Relaxed surfaces of SnMnCoPt (F-43m)

Miller indices refer to the conventional cell with roughly a = 6.2 Å. A slab's termination, or an adsorbate's site, needn't be the most stable one. Unless it was free, the lattice is the bulk crystal's, which may come from another functional.

A (110) slab (4 Co, 4 Mn, 4 Pt and 4 Sn atoms, net moment 23.7 μB), relaxed in r2SCAN:
16
Lattice="4.4263 0 0 0 6.2598 0 0 0 20.9195" pbc="T T F"
Sn 0 0.031 6.903
Mn 0 3.13 7.156
Co 2.213 1.483 7.304
Pt 2.213 4.755 7.31
Co 0 4.753 9.297
Mn 2.213 0.012 9.424
Pt 0 1.512 9.351
Sn 2.213 3.105 9.356
Mn 0 3.142 11.495
Co 2.213 1.623 11.622
Pt 2.213 4.642 11.569
Sn 0 6.235 11.564
Pt 0 1.625 13.609
Co 0 4.613 13.615
Mn 2.213 0 13.764
Sn 2.213 3.161 14.017

A (110) slab with O added as an adsorbate (8 Co, 8 Mn, 1 O, 8 Pt and 8 Sn atoms, net moment 47.1 μB), relaxed in r2SCAN with the first 16 atoms held:
33
Lattice="4.4263 6.2598 0 -4.4263 6.2598 0 0 0 20.9195" pbc="T T F"
Sn 0 0.031 5.653
Sn 0 6.29 5.653
Mn 0 3.13 5.906
Mn 0 9.39 5.906
Pt -2.213 4.755 6.06
Pt 2.213 4.755 6.06
Co -2.213 7.743 6.054
Co 2.213 7.743 6.054
Co 0 4.753 8.047
Co 0 11.012 8.047
Pt 0 1.512 8.101
Pt 0 7.771 8.101
Sn -2.213 9.364 8.106
Sn 2.213 9.364 8.106
Mn -2.213 6.272 8.174
Mn 2.213 6.272 8.174
Mn 0 9.464 10.189
Mn 0.001 3.071 10.259
Sn 0.001 6.247 10.28
Sn 0 12.473 10.3
Pt -2.17 4.649 10.352
Pt 2.172 4.648 10.351
Co -2.187 7.85 10.394
Co 2.188 7.852 10.394
Pt -0.001 8.1 12.288
Co -0.002 10.891 12.342
Pt 0.002 1.49 12.397
Co -0.003 4.407 12.387
Mn -2 6.212 12.659
Mn 1.997 6.211 12.656
Sn -2.171 3.101 12.768
Sn 2.171 3.104 12.77
O -0.003 6.067 13.309

A (110) slab (8 Co, 8 Mn, 8 Pt and 8 Sn atoms, net moment 47.6 μB), relaxed in r2SCAN with the first 16 atoms held:
32
Lattice="4.4263 6.2598 0 -4.4263 6.2598 0 0 0 20.9195" pbc="T T F"
Sn 0 0.031 5.653
Sn 0 6.29 5.653
Mn 0 3.13 5.906
Mn 0 9.39 5.906
Pt -2.213 4.755 6.06
Pt 2.213 4.755 6.06
Co -2.213 7.743 6.054
Co 2.213 7.743 6.054
Co 0 4.753 8.047
Co 0 11.012 8.047
Pt 0 1.512 8.101
Pt 0 7.771 8.101
Sn -2.213 9.364 8.106
Sn 2.213 9.364 8.106
Mn -2.213 6.272 8.174
Mn 2.213 6.272 8.174
Mn -0.001 3.143 10.241
Mn -0.001 9.404 10.24
Pt -2.215 4.642 10.319
Pt 2.213 4.642 10.319
Sn -0.001 6.234 10.313
Sn -0.001 12.494 10.312
Co -2.213 7.882 10.371
Co 2.211 7.882 10.371
Pt -0.002 1.625 12.358
Co -0.001 4.61 12.361
Pt -0.002 7.889 12.356
Co -0.001 10.87 12.362
Mn -2.215 6.263 12.507
Mn 2.212 6.263 12.507
Sn -2.214 3.157 12.761
Sn 2.211 3.157 12.761
